Relaxed structures from a DFT study of the bcc W(110) / 3.5 B atoms per nm² / bcc W(110) junction

They can include metastable forms and reference structures, such as a clean host or a free molecule. Learned potentials proposed many of the starting structures, and made any amorphous part.

The stack (B2W79), relaxed in r2SCAN under constraints:
81
Lattice="7.7624 0 0 2.5875 7.3185 0 0 0 34" pbc="T T F"
W 3.881 0 6.5
W 1.294 0.915 6.5
W 6.469 1.83 6.5
W 3.881 2.744 6.5
W 1.294 3.659 6.5
W 6.469 4.574 6.5
W 3.881 5.489 6.5
W 9.056 6.404 6.5
W 0 0 8.741
W 5.175 0.915 8.741
W 2.587 1.83 8.741
W 7.762 2.744 8.741
W 5.175 3.659 8.741
W 2.587 4.574 8.741
W 7.762 5.489 8.741
W 5.175 6.404 8.741
W 3.879 0.003 10.98
W 1.295 0.916 10.983
W 6.467 1.821 10.983
W 3.87 2.746 10.988
W 1.297 3.662 10.998
W 6.473 4.572 10.971
W 3.879 5.488 10.988
W 9.056 6.396 10.992
W 7.74 0.022 13.218
W 5.152 0.907 13.229
W 2.572 1.835 13.239
W 7.761 2.737 13.209
W 5.203 3.617 13.171
W 7.754 5.476 13.226
W 5.177 6.406 13.196
W 2.622 4.607 13.314
B 4.403 5.048 14.804
W 1.248 0.878 15.46
W 6.416 1.791 15.468
W 3.852 2.814 15.476
W 8.952 3.572 15.493
W 6.445 4.526 15.462
W 8.978 6.379 15.471
W 6.389 7.297 15.471
B 2.975 5.036 15.625
W 5.106 0.878 17.695
W 2.522 1.782 17.702
W 7.689 2.689 17.724
W 5.125 3.624 17.735
W 2.496 4.508 17.739
W 7.684 5.45 17.708
W 5.11 6.353 17.708
W 10.305 7.26 17.684
W 1.212 0.864 19.949
W 6.394 1.771 19.943
W 3.809 5.44 19.946
W 8.976 6.354 19.948
W 6.384 7.262 19.93
W 3.804 2.687 19.953
W 8.981 3.606 19.96
W 6.397 4.516 19.96
W 5.1 0.863 22.189
W 2.514 1.775 22.183
W 7.688 2.692 22.191
W 5.101 3.606 22.19
W 2.515 4.524 22.188
W 7.687 5.442 22.184
W 5.1 6.352 22.184
W 10.276 7.267 22.188
W 1.218 0.862 24.433
W 6.393 1.777 24.433
W 3.805 2.692 24.433
W 8.98 3.606 24.433
W 6.393 4.521 24.433
W 3.805 5.436 24.433
W 8.98 6.351 24.433
W 6.393 7.266 24.433
W 5.099 0.862 26.673
W 2.512 1.777 26.673
W 7.686 2.692 26.673
W 5.099 3.606 26.673
W 2.512 4.521 26.673
W 7.686 5.436 26.673
W 5.099 6.351 26.673
W 10.274 7.266 26.673

The stack (B2W79), relaxed in r2SCAN under constraints:
81
Lattice="7.7624 0 0 2.5875 7.3185 0 0 0 34" pbc="T T F"
W 3.881 0 6.5
W 1.294 0.915 6.5
W 6.469 1.83 6.5
W 3.881 2.744 6.5
W 1.294 3.659 6.5
W 6.469 4.574 6.5
W 3.881 5.489 6.5
W 9.056 6.404 6.5
W 0 0 8.741
W 5.175 0.915 8.741
W 2.587 1.83 8.741
W 7.762 2.744 8.741
W 5.175 3.659 8.741
W 2.587 4.574 8.741
W 7.762 5.489 8.741
W 5.175 6.404 8.741
W 3.876 0 10.985
W 1.301 0.919 10.976
W 6.467 1.833 10.98
W 3.882 2.746 10.991
W 1.296 3.665 10.984
W 6.468 4.575 10.991
W 3.887 5.48 10.993
W 9.05 6.399 10.975
W 5.157 0.899 13.209
W 2.583 1.838 13.244
W 7.782 2.758 13.209
W 2.589 4.582 13.231
W 7.757 5.496 13.242
W 5.168 6.406 13.232
W 2.606 7.292 13.162
W 5.181 3.653 13.264
B 6.776 1.396 14.659
W 3.824 0.004 15.485
W 1.188 0.96 15.485
W 3.867 2.743 15.484
W 9.07 3.717 15.485
W 6.474 4.59 15.484
W 3.867 5.51 15.484
W 9.051 6.517 15.485
B 6.751 1.431 16.301
W 2.583 1.839 17.72
W 5.186 3.647 17.694
W 2.59 4.584 17.733
W 7.757 5.497 17.721
W 5.166 6.407 17.732
W 5.156 0.898 17.76
W 7.784 2.76 17.761
W 2.602 7.298 17.799
W 3.876 0 19.983
W 1.302 0.918 19.992
W 6.468 1.833 19.989
W 3.882 2.748 19.976
W 1.297 3.665 19.983
W 6.468 4.577 19.977
W 3.889 5.48 19.972
W 9.052 6.399 19.992
W 5.175 0.916 22.222
W 2.591 1.832 22.218
W 7.764 2.746 22.222
W 5.176 3.66 22.22
W 2.591 4.574 22.222
W 7.761 5.489 22.217
W 5.176 6.403 22.222
W 2.591 7.317 22.221
W 3.883 0.001 24.466
W 1.296 0.915 24.466
W 6.471 1.83 24.466
W 3.883 2.745 24.466
W 1.296 3.66 24.466
W 6.471 4.575 24.466
W 3.883 5.49 24.466
W 9.058 6.404 24.466
W 0.002 0.001 26.707
W 5.177 0.915 26.707
W 2.589 1.83 26.707
W 7.764 2.745 26.707
W 5.177 3.66 26.707
W 2.589 4.575 26.707
W 7.764 5.49 26.707
W 5.177 6.404 26.707

The stack (B2W79), relaxed in r2SCAN under constraints:
81
Lattice="7.7624 0 0 2.5875 7.3185 0 0 0 34" pbc="T T F"
W 3.881 0 6.5
W 1.294 0.915 6.5
W 6.469 1.83 6.5
W 3.881 2.744 6.5
W 1.294 3.659 6.5
W 6.469 4.574 6.5
W 3.881 5.489 6.5
W 9.056 6.404 6.5
W 0 0 8.741
W 5.175 0.915 8.741
W 2.587 1.83 8.741
W 7.762 2.744 8.741
W 5.175 3.659 8.741
W 2.587 4.574 8.741
W 7.762 5.489 8.741
W 5.175 6.404 8.741
W 3.883 0 10.984
W 1.293 0.915 10.988
W 6.469 1.828 10.987
W 3.881 2.746 10.984
W 9.056 3.66 10.985
W 6.471 4.574 10.989
W 3.882 5.49 10.987
W 9.057 6.405 10.986
W 7.763 0.006 13.232
W 5.177 0.915 13.227
W 2.582 1.832 13.209
W 7.759 2.741 13.237
W 5.186 3.656 13.229
W 2.589 4.582 13.223
W 7.763 5.487 13.223
W 5.177 6.4 13.22
W 3.856 2.783 15.416
W 6.47 7.317 15.436
W 1.306 0.927 15.47
W 1.299 3.669 15.452
W 6.485 4.569 15.486
W 3.908 5.497 15.473
W 9.078 6.386 15.465
W 6.444 1.801 15.554
B 4.658 1.338 17.047
W 0.082 0.022 17.711
W 2.614 1.877 17.701
W 7.87 2.831 17.73
W 5.205 3.584 17.717
W 2.643 4.611 17.707
W 7.811 5.524 17.7
W 5.257 6.424 17.71
B 6.092 1.37 17.855
W 3.95 0.051 19.949
W 6.535 4.621 19.947
W 3.954 5.525 19.94
W 9.105 6.457 19.932
W 1.375 0.954 19.953
W 6.559 1.891 19.983
W 3.93 2.782 19.983
W 1.37 3.714 19.969
W 0.081 0.049 22.188
W 5.25 0.964 22.188
W 2.66 1.885 22.201
W 7.841 2.798 22.199
W 5.254 3.714 22.194
W 2.665 4.632 22.185
W 7.844 5.54 22.189
W 5.261 6.46 22.172
W 3.958 0.052 24.434
W 1.37 0.967 24.434
W 6.545 1.881 24.434
W 3.958 2.796 24.434
W 1.37 3.711 24.434
W 6.545 4.626 24.434
W 3.958 5.541 24.434
W 9.133 6.455 24.434
W 0.076 0.052 26.675
W 5.251 0.967 26.675
W 2.664 1.881 26.675
W 7.839 2.796 26.675
W 5.251 3.711 26.675
W 2.664 4.626 26.675
W 7.839 5.541 26.675
W 5.251 6.455 26.675

The stack (B2W79), relaxed in r2SCAN under constraints:
81
Lattice="7.7624 0 0 2.5875 7.3185 0 0 0 34" pbc="T T F"
W 3.881 0 6.5
W 1.294 0.915 6.5
W 6.469 1.83 6.5
W 3.881 2.744 6.5
W 1.294 3.659 6.5
W 6.469 4.574 6.5
W 3.881 5.489 6.5
W 9.056 6.404 6.5
W 0 0 8.741
W 5.175 0.915 8.741
W 2.587 1.83 8.741
W 7.762 2.744 8.741
W 5.175 3.659 8.741
W 2.587 4.574 8.741
W 7.762 5.489 8.741
W 5.175 6.404 8.741
W 1.294 0.909 10.99
W 6.466 1.827 10.985
W 3.88 2.745 10.984
W 1.293 3.659 10.982
W 6.467 4.576 10.99
W 3.881 5.487 10.985
W 9.055 6.403 10.985
W 6.468 7.318 10.99
W 5.172 0.912 13.228
W 2.584 1.836 13.214
W 7.763 2.746 13.213
W 5.177 3.664 13.221
W 2.587 4.58 13.23
W 7.769 5.487 13.224
W 5.185 6.408 13.243
W 2.593 7.315 13.225
W 6.487 1.843 15.434
W 3.857 2.727 15.439
W 9.056 3.662 15.449
W 1.297 0.902 15.465
W 6.459 4.57 15.472
W 3.876 5.473 15.479
W 9.027 6.41 15.49
W 6.46 7.317 15.467
B 6.005 1.31 17.545
W 2.536 1.825 17.711
W 7.792 2.778 17.68
W 5.13 3.537 17.697
W 2.567 4.56 17.705
W 7.735 5.474 17.714
W 5.181 6.373 17.703
W 2.592 7.29 17.702
B 4.577 1.295 18.364
W 1.228 0.875 19.947
W 6.36 1.743 19.858
W 6.411 4.516 19.933
W 3.831 5.443 19.944
W 3.78 2.733 20.001
W 8.984 3.614 19.964
W 9.005 6.329 19.955
W 6.392 7.263 19.978
W 5.104 0.864 22.185
W 2.509 1.78 22.202
W 7.685 2.69 22.175
W 5.112 3.605 22.184
W 2.515 4.53 22.19
W 7.688 5.436 22.19
W 5.103 6.349 22.193
W 10.276 7.274 22.181
W 1.22 0.863 24.432
W 6.395 1.777 24.432
W 3.808 2.692 24.432
W 8.983 3.607 24.432
W 6.395 4.522 24.432
W 3.808 5.437 24.432
W 8.983 6.351 24.432
W 6.395 7.266 24.432
W 5.101 0.863 26.673
W 2.514 1.777 26.673
W 7.689 2.692 26.673
W 5.101 3.607 26.673
W 2.514 4.522 26.673
W 7.689 5.437 26.673
W 5.101 6.351 26.673
W 10.276 7.266 26.673

The stack (B2W80), relaxed in r2SCAN under constraints:
82
Lattice="7.7624 0 0 2.5875 7.3185 0 0 0 34" pbc="T T F"
W 3.881 0 6.5
W 1.294 0.915 6.5
W 6.469 1.83 6.5
W 3.881 2.744 6.5
W 1.294 3.659 6.5
W 6.469 4.574 6.5
W 3.881 5.489 6.5
W 9.056 6.404 6.5
W 0 0 8.741
W 5.175 0.915 8.741
W 2.587 1.83 8.741
W 7.762 2.744 8.741
W 5.175 3.659 8.741
W 2.587 4.574 8.741
W 7.762 5.489 8.741
W 5.175 6.404 8.741
W 1.297 0.915 10.985
W 6.459 1.828 10.985
W 3.887 2.738 10.991
W 1.295 3.657 10.983
W 6.46 4.575 10.981
W 3.886 5.492 10.988
W 9.054 6.405 10.985
W 6.471 7.315 10.992
W 0.005 0.006 13.223
W 2.612 1.805 13.218
W 7.741 2.733 13.192
W 2.623 4.567 13.185
W 7.741 5.477 13.209
W 5.17 0.92 13.258
W 5.172 3.665 13.252
W 5.177 6.414 13.251
W 1.388 3.469 15.289
W 9.116 6.216 15.353
W 1.243 0.904 15.519
W 6.447 1.883 15.543
W 3.893 2.81 15.55
W 6.467 4.649 15.544
W 3.893 5.529 15.525
W 3.86 0.087 15.565
B 5.741 0.187 16.698
B 8.339 4.667 16.698
W 2.424 2.044 17.846
W 2.457 4.767 17.83
W 7.613 0.206 17.852
W 7.633 2.971 17.852
W 5.074 3.95 17.876
W 5.012 6.644 17.871
W 7.551 5.957 18.042
W 4.93 1.386 18.107
W 1.145 1.189 20.143
W 8.91 3.935 20.137
W 3.728 5.76 20.144
W 3.694 0.287 20.211
W 6.338 2.122 20.204
W 3.706 3.049 20.177
W 6.312 4.848 20.173
W 8.926 6.696 20.186
W 7.619 0.28 22.414
W 5.022 1.198 22.412
W 2.43 2.117 22.404
W 7.62 3.027 22.411
W 5.02 3.94 22.41
W 2.433 4.858 22.404
W 7.612 5.769 22.41
W 5.018 6.681 22.408
W 3.728 0.282 24.654
W 1.141 1.197 24.654
W 6.316 2.112 24.654
W 3.728 3.027 24.654
W 8.903 3.942 24.654
W 6.316 4.856 24.654
W 3.728 5.771 24.654
W 8.903 6.686 24.654
W 7.61 0.282 26.895
W 5.022 1.197 26.895
W 2.435 2.112 26.895
W 7.61 3.027 26.895
W 5.022 3.942 26.895
W 2.435 4.856 26.895
W 7.61 5.771 26.895
W 5.022 6.686 26.895

The stack (B2W79), relaxed in r2SCAN under constraints:
81
Lattice="7.7624 0 0 2.5875 7.3185 0 0 0 34" pbc="T T F"
W 3.881 0 6.5
W 1.294 0.915 6.5
W 6.469 1.83 6.5
W 3.881 2.744 6.5
W 1.294 3.659 6.5
W 6.469 4.574 6.5
W 3.881 5.489 6.5
W 9.056 6.404 6.5
W 0 0 8.741
W 5.175 0.915 8.741
W 2.587 1.83 8.741
W 7.762 2.744 8.741
W 5.175 3.659 8.741
W 2.587 4.574 8.741
W 7.762 5.489 8.741
W 5.175 6.404 8.741
W 3.88 0.001 10.98
W 1.296 0.915 10.993
W 6.465 1.827 10.985
W 3.874 2.738 11
W 1.295 3.658 10.977
W 6.467 4.573 10.982
W 3.88 5.487 10.987
W 9.056 6.404 10.978
W 5.184 0.913 13.221
W 7.768 2.749 13.21
W 5.176 3.657 13.227
W 2.591 4.579 13.216
W 7.746 5.478 13.186
W 5.18 6.408 13.218
W 10.34 7.312 13.228
W 2.575 1.82 13.253
B 0.433 0.3 15.428
W 3.924 2.763 15.418
W 9.039 3.682 15.414
W 8.955 6.323 15.45
W 6.499 7.294 15.445
W 6.54 1.794 15.487
W 6.458 4.561 15.473
W 3.867 5.541 15.472
W 1.927 1.361 16.593
W 5.078 0.91 17.697
W 5.12 3.626 17.702
W 2.515 4.47 17.702
W 7.702 5.467 17.727
W 5.151 6.326 17.735
W 10.224 7.242 17.685
W 7.698 2.774 17.776
B 2.139 2.417 18.486
W 1.243 0.925 19.876
W 3.797 5.471 19.945
W 6.384 1.809 19.952
W 3.796 2.737 19.963
W 8.936 3.712 20.046
W 6.378 4.561 19.978
W 8.984 6.403 19.963
W 6.404 7.296 19.953
W 5.09 0.906 22.196
W 2.498 1.816 22.191
W 7.673 2.724 22.206
W 5.088 3.647 22.2
W 2.508 4.572 22.213
W 7.668 5.486 22.206
W 5.085 6.4 22.194
W 10.272 7.31 22.191
W 1.209 0.907 24.443
W 6.384 1.822 24.443
W 3.796 2.737 24.443
W 8.971 3.651 24.443
W 6.384 4.566 24.443
W 3.796 5.481 24.443
W 8.971 6.396 24.443
W 6.384 7.311 24.443
W 5.09 0.907 26.684
W 2.503 1.822 26.684
W 7.678 2.737 26.684
W 5.09 3.651 26.684
W 2.503 4.566 26.684
W 7.678 5.481 26.684
W 5.09 6.396 26.684
W 10.265 7.311 26.684

The stack (B2W80), relaxed in r2SCAN under constraints:
82
Lattice="7.7624 0 0 2.5875 7.3185 0 0 0 34" pbc="T T F"
W 3.881 0 6.5
W 1.294 0.915 6.5
W 6.469 1.83 6.5
W 3.881 2.744 6.5
W 1.294 3.659 6.5
W 6.469 4.574 6.5
W 3.881 5.489 6.5
W 9.056 6.404 6.5
W 0 0 8.741
W 5.175 0.915 8.741
W 2.587 1.83 8.741
W 7.762 2.744 8.741
W 5.175 3.659 8.741
W 2.587 4.574 8.741
W 7.762 5.489 8.741
W 5.175 6.404 8.741
W 3.887 0.005 10.984
W 1.29 0.916 10.987
W 6.473 1.826 10.993
W 3.883 2.742 10.987
W 9.05 3.656 10.984
W 6.472 4.571 10.987
W 3.881 5.487 10.979
W 9.055 6.407 10.987
W 5.182 0.915 13.249
W 2.582 1.826 13.225
W 5.198 3.639 13.202
W 2.565 4.561 13.2
W 7.767 5.488 13.239
W 5.199 6.416 13.194
W 10.34 7.315 13.232
W 7.759 2.748 13.255
W 3.997 5.338 15.273
W 1.239 0.905 15.481
W 6.447 1.872 15.528
W 3.875 2.734 15.461
W 9.05 3.692 15.508
W 6.502 4.598 15.522
W 6.46 7.315 15.477
W 9.04 6.447 15.553
B 3.157 6.476 16.684
W 2.615 1.767 17.563
W 5.079 1.057 17.823
W 5.085 3.773 17.794
W 2.493 4.715 17.823
W 5.061 6.468 17.782
W 7.687 2.963 17.863
W 7.662 5.66 17.854
W 7.542 0.349 18.084
B 1.827 2.96 18.965
W 3.711 0.243 20.125
W 3.707 2.988 20.102
W 6.244 4.834 20.13
W 3.697 5.744 20.144
W 1.157 1.213 20.169
W 6.284 2.119 20.176
W 8.872 6.702 20.191
W 8.751 4.097 20.378
W 7.576 0.292 22.423
W 4.977 1.202 22.401
W 2.405 2.119 22.419
W 4.977 3.947 22.409
W 2.417 4.874 22.448
W 7.548 5.796 22.448
W 4.987 6.688 22.394
W 7.548 3.019 22.453
W 3.688 0.289 24.669
W 1.101 1.204 24.669
W 6.276 2.119 24.669
W 3.688 3.033 24.669
W 8.863 3.948 24.669
W 6.276 4.863 24.669
W 3.688 5.778 24.669
W 8.863 6.693 24.669
W 7.569 0.289 26.91
W 4.982 1.204 26.91
W 2.394 2.119 26.91
W 7.569 3.033 26.91
W 4.982 3.948 26.91
W 2.394 4.863 26.91
W 7.569 5.778 26.91
W 4.982 6.693 26.91

The stack (B2W80), relaxed in r2SCAN under constraints:
82
Lattice="7.7624 0 0 2.5875 7.3185 0 0 0 34" pbc="T T F"
W 3.881 0 6.5
W 1.294 0.915 6.5
W 6.469 1.83 6.5
W 3.881 2.744 6.5
W 1.294 3.659 6.5
W 6.469 4.574 6.5
W 3.881 5.489 6.5
W 9.056 6.404 6.5
W 0 0 8.741
W 5.175 0.915 8.741
W 2.587 1.83 8.741
W 7.762 2.744 8.741
W 5.175 3.659 8.741
W 2.587 4.574 8.741
W 7.762 5.489 8.741
W 5.175 6.404 8.741
W 3.877 0 10.985
W 1.292 0.915 10.986
W 6.468 1.831 10.985
W 3.879 2.746 10.987
W 9.053 3.659 10.988
W 6.467 4.574 10.986
W 3.88 5.49 10.988
W 9.054 6.403 10.987
W 7.766 0.016 13.223
W 5.171 0.916 13.205
W 2.576 1.815 13.222
W 7.76 2.747 13.248
W 5.188 3.662 13.22
W 2.583 4.575 13.218
W 7.742 5.488 13.22
W 5.17 6.403 13.247
W 3.962 2.623 15.357
W 8.963 6.528 15.357
W 1.288 0.916 15.541
W 6.49 1.851 15.535
W 9.042 3.655 15.476
W 6.463 4.575 15.539
W 3.884 5.496 15.474
W 6.435 7.3 15.535
B 3.094 3.853 16.769
B 2.071 5.301 16.769
W 5.166 0.916 17.834
W 2.58 1.854 17.825
W 5.143 3.668 17.825
W 7.777 5.484 17.825
W 10.341 7.297 17.826
W 7.755 2.747 17.875
W 5.164 6.404 17.875
W 2.574 4.572 18.6
W 3.884 0.01 20.128
W 6.443 1.823 20.128
W 1.282 0.916 20.17
W 3.895 2.708 20.197
W 6.456 4.576 20.169
W 9.019 6.443 20.197
W 8.918 3.572 20.331
W 3.994 5.579 20.329
W 7.746 0.005 22.437
W 5.161 0.917 22.423
W 2.577 1.829 22.437
W 5.162 3.657 22.439
W 7.747 5.495 22.439
W 7.713 2.722 22.474
W 2.574 4.576 22.456
W 5.197 6.43 22.474
W 3.866 0.002 24.692
W 1.278 0.917 24.692
W 6.453 1.832 24.692
W 3.866 2.747 24.692
W 9.041 3.662 24.692
W 6.453 4.576 24.692
W 3.866 5.491 24.692
W 9.041 6.406 24.692
W 7.747 0.002 26.932
W 5.159 0.917 26.932
W 2.572 1.832 26.932
W 7.747 2.747 26.932
W 5.159 3.662 26.932
W 2.572 4.576 26.932
W 7.747 5.491 26.932
W 5.159 6.406 26.932

The stack (B2W79), relaxed in r2SCAN under constraints:
81
Lattice="7.7624 0 0 2.5875 7.3185 0 0 0 34" pbc="T T F"
W 3.881 0 6.5
W 1.294 0.915 6.5
W 6.469 1.83 6.5
W 3.881 2.744 6.5
W 1.294 3.659 6.5
W 6.469 4.574 6.5
W 3.881 5.489 6.5
W 9.056 6.404 6.5
W 0 0 8.741
W 5.175 0.915 8.741
W 2.587 1.83 8.741
W 7.762 2.744 8.741
W 5.175 3.659 8.741
W 2.587 4.574 8.741
W 7.762 5.489 8.741
W 5.175 6.404 8.741
W 1.297 0.911 10.986
W 6.467 1.829 10.984
W 3.877 2.744 10.991
W 1.294 3.659 10.988
W 6.466 4.571 10.985
W 3.883 5.489 10.985
W 9.057 6.402 10.988
W 6.465 7.317 10.988
W 0.001 0.004 13.208
W 5.162 0.909 13.225
W 2.597 1.829 13.243
W 7.778 2.74 13.211
W 5.17 3.653 13.213
W 2.588 4.572 13.23
W 7.761 5.494 13.224
W 5.175 6.403 13.231
W 6.516 1.781 15.382
W 6.491 4.529 15.421
W 3.826 5.517 15.426
W 1.296 0.924 15.488
W 3.914 2.773 15.536
W 1.296 3.668 15.486
W 9.047 6.405 15.469
W 6.445 7.303 15.555
B 5.6 3.085 16.969
W 0.057 0.018 17.731
W 5.291 1.023 17.726
W 2.573 1.845 17.747
W 7.672 2.814 17.726
W 2.515 4.596 17.74
W 5.158 5.074 17.732
W 7.806 5.587 17.739
B 6.02 7.088 17.731
W 3.845 0.014 19.922
W 3.882 2.782 19.946
W 1.265 0.947 19.975
W 6.456 1.857 20.02
W 9.032 3.689 19.987
W 3.824 5.509 20.039
W 9.039 6.441 19.991
W 6.462 4.586 20.053
W 7.738 0.038 22.233
W 5.149 0.939 22.223
W 2.582 1.86 22.206
W 7.754 2.765 22.236
W 5.153 3.682 22.238
W 2.565 4.604 22.227
W 7.742 5.519 22.225
W 5.15 6.435 22.227
W 3.858 0.027 24.471
W 1.27 0.942 24.471
W 6.445 1.857 24.471
W 3.858 2.772 24.471
W 9.033 3.687 24.471
W 6.445 4.602 24.471
W 3.858 5.516 24.471
W 9.033 6.431 24.471
W 7.739 0.027 26.711
W 5.152 0.942 26.711
W 2.564 1.857 26.711
W 7.739 2.772 26.711
W 5.152 3.687 26.711
W 2.564 4.602 26.711
W 7.739 5.516 26.711
W 5.152 6.431 26.711

One of the parted halves (B2W39), relaxed in r2SCAN with the first 16 atoms held:
41
Lattice="7.7624 0 0 2.5875 7.3185 0 0 0 34" pbc="T T F"
W 1.218 0.862 24.433
W 6.393 1.777 24.433
W 3.805 2.692 24.433
W 8.98 3.606 24.433
W 6.393 4.521 24.433
W 3.805 5.436 24.433
W 8.98 6.351 24.433
W 6.393 7.266 24.433
W 5.099 0.862 26.673
W 2.512 1.777 26.673
W 7.686 2.692 26.673
W 5.099 3.606 26.673
W 2.512 4.521 26.673
W 7.686 5.436 26.673
W 5.099 6.351 26.673
W 10.274 7.266 26.673
B 4.105 5.777 17.455
W 2.425 4.409 17.735
W 5.096 0.854 17.803
W 2.488 1.705 17.816
W 7.675 2.655 17.783
W 5.104 3.676 17.815
W 7.711 5.379 17.795
W 10.213 7.263 17.796
B 5.612 6.041 18.129
W 6.366 1.769 19.94
W 3.785 2.701 19.917
W 3.828 5.461 19.901
W 8.986 6.325 19.934
W 1.206 0.856 19.955
W 8.973 3.587 19.964
W 6.399 4.528 19.955
W 6.393 7.269 19.961
W 5.097 0.863 22.189
W 2.514 1.778 22.197
W 7.683 2.689 22.187
W 5.095 3.607 22.188
W 2.519 4.524 22.181
W 7.691 5.433 22.202
W 5.098 6.35 22.188
W 10.269 7.264 22.192

One of the parted halves (B2W39), relaxed in r2SCAN with the first 16 atoms held:
41
Lattice="7.7624 0 0 2.5875 7.3185 0 0 0 34" pbc="T T F"
W 3.881 0 6.5
W 1.294 0.915 6.5
W 6.469 1.83 6.5
W 3.881 2.744 6.5
W 1.294 3.659 6.5
W 6.469 4.574 6.5
W 3.881 5.489 6.5
W 9.056 6.404 6.5
W 0 0 8.741
W 5.175 0.915 8.741
W 2.587 1.83 8.741
W 7.762 2.744 8.741
W 5.175 3.659 8.741
W 2.587 4.574 8.741
W 7.762 5.489 8.741
W 5.175 6.404 8.741
W 1.298 0.92 10.981
W 6.473 1.833 10.987
W 3.884 2.74 10.971
W 1.294 3.662 10.984
W 6.471 4.578 10.985
W 3.883 5.491 10.985
W 9.055 6.402 10.977
W 6.464 7.314 10.992
W 0.011 0.01 13.218
W 5.194 0.918 13.209
W 2.609 1.819 13.242
W 7.78 2.765 13.232
W 5.168 3.657 13.218
W 2.587 4.573 13.21
W 7.762 5.512 13.255
W 5.143 6.393 13.271
B 4.006 4.906 15.036
W 4.015 0.053 15.438
W 1.317 0.976 15.381
W 6.506 1.836 15.39
W 3.93 2.707 15.385
W 1.305 3.66 15.37
W 6.406 4.597 15.354
W 9.136 6.4 15.351
B 4.758 6.235 15.715

One of the parted halves (B2W47), relaxed in r2SCAN with the first 16 atoms held:
49
Lattice="7.7624 0 0 2.5875 7.3185 0 0 0 34" pbc="T T F"
W 1.218 0.862 24.433
W 6.393 1.777 24.433
W 3.805 2.692 24.433
W 8.98 3.606 24.433
W 6.393 4.521 24.433
W 3.805 5.436 24.433
W 8.98 6.351 24.433
W 6.393 7.266 24.433
W 5.099 0.862 26.673
W 2.512 1.777 26.673
W 7.686 2.692 26.673
W 5.099 3.606 26.673
W 2.512 4.521 26.673
W 7.686 5.436 26.673
W 5.099 6.351 26.673
W 10.274 7.266 26.673
B 4.686 6.184 15.211
W 3.941 0.006 15.498
W 6.428 1.787 15.546
W 3.848 2.661 15.55
W 1.241 0.921 15.551
W 8.987 3.608 15.563
W 6.328 4.547 15.576
W 9.059 6.344 15.577
B 3.929 4.864 15.902
W 5.12 0.868 17.719
W 2.533 1.771 17.689
W 7.703 2.714 17.697
W 5.092 3.608 17.715
W 2.511 4.524 17.719
W 7.686 5.463 17.674
W 5.069 6.345 17.656
W 10.287 7.278 17.71
W 1.222 0.866 19.95
W 6.395 1.78 19.95
W 6.395 4.527 19.946
W 3.804 5.437 19.949
W 6.386 7.261 19.943
W 3.807 2.688 19.961
W 8.979 3.609 19.951
W 8.979 6.351 19.954
W 5.102 0.863 22.188
W 2.511 1.777 22.185
W 7.686 2.692 22.19
W 5.098 3.607 22.189
W 2.512 4.522 22.19
W 7.686 5.436 22.186
W 5.1 6.352 22.184
W 10.274 7.265 22.189

One of the parted halves (B2W39), relaxed in r2SCAN with the first 16 atoms held:
41
Lattice="7.7624 0 0 2.5875 7.3185 0 0 0 34" pbc="T T F"
W 3.881 0 6.5
W 1.294 0.915 6.5
W 6.469 1.83 6.5
W 3.881 2.744 6.5
W 1.294 3.659 6.5
W 6.469 4.574 6.5
W 3.881 5.489 6.5
W 9.056 6.404 6.5
W 0 0 8.741
W 5.175 0.915 8.741
W 2.587 1.83 8.741
W 7.762 2.744 8.741
W 5.175 3.659 8.741
W 2.587 4.574 8.741
W 7.762 5.489 8.741
W 5.175 6.404 8.741
W 3.878 0.002 10.984
W 1.295 0.917 10.976
W 6.464 1.829 10.986
W 3.876 2.746 10.986
W 1.3 3.663 10.992
W 6.472 4.572 10.971
W 3.879 5.489 10.986
W 9.05 6.403 10.982
W 5.147 0.909 13.233
W 7.754 2.728 13.209
W 5.18 3.668 13.218
W 7.766 5.466 13.24
W 5.173 6.41 13.212
W 10.336 7.315 13.218
W 2.566 1.842 13.255
W 2.609 4.601 13.272
B 4.391 5.179 15.04
W 1.267 0.848 15.357
W 6.454 1.798 15.39
W 3.884 2.815 15.358
W 8.966 3.55 15.439
W 6.49 4.521 15.378
W 8.994 6.405 15.377
W 6.463 7.314 15.37
B 2.885 4.916 15.717

One of the parted halves (W40), relaxed in r2SCAN with the first 16 atoms held:
40
Lattice="7.7624 0 0 2.5875 7.3185 0 0 0 34" pbc="T T F"
W 1.218 0.862 24.433
W 6.393 1.777 24.433
W 3.805 2.692 24.433
W 8.98 3.606 24.433
W 6.393 4.521 24.433
W 3.805 5.436 24.433
W 8.98 6.351 24.433
W 6.393 7.266 24.433
W 5.099 0.862 26.673
W 2.512 1.777 26.673
W 7.686 2.692 26.673
W 5.099 3.606 26.673
W 2.512 4.521 26.673
W 7.686 5.436 26.673
W 5.099 6.351 26.673
W 10.274 7.266 26.673
W 5.099 0.862 17.782
W 2.511 1.777 17.781
W 7.686 2.691 17.781
W 5.099 3.607 17.782
W 2.512 4.521 17.781
W 7.686 5.436 17.781
W 5.099 6.351 17.781
W 10.274 7.266 17.782
W 1.218 0.862 19.942
W 6.393 1.777 19.942
W 3.805 2.692 19.942
W 8.98 3.606 19.942
W 6.393 4.521 19.942
W 3.805 5.436 19.942
W 8.98 6.351 19.942
W 6.393 7.266 19.942
W 5.099 0.862 22.189
W 2.511 1.777 22.189
W 7.686 2.692 22.189
W 5.099 3.606 22.189
W 2.511 4.521 22.189
W 7.686 5.436 22.189
W 5.099 6.351 22.189
W 10.274 7.266 22.189
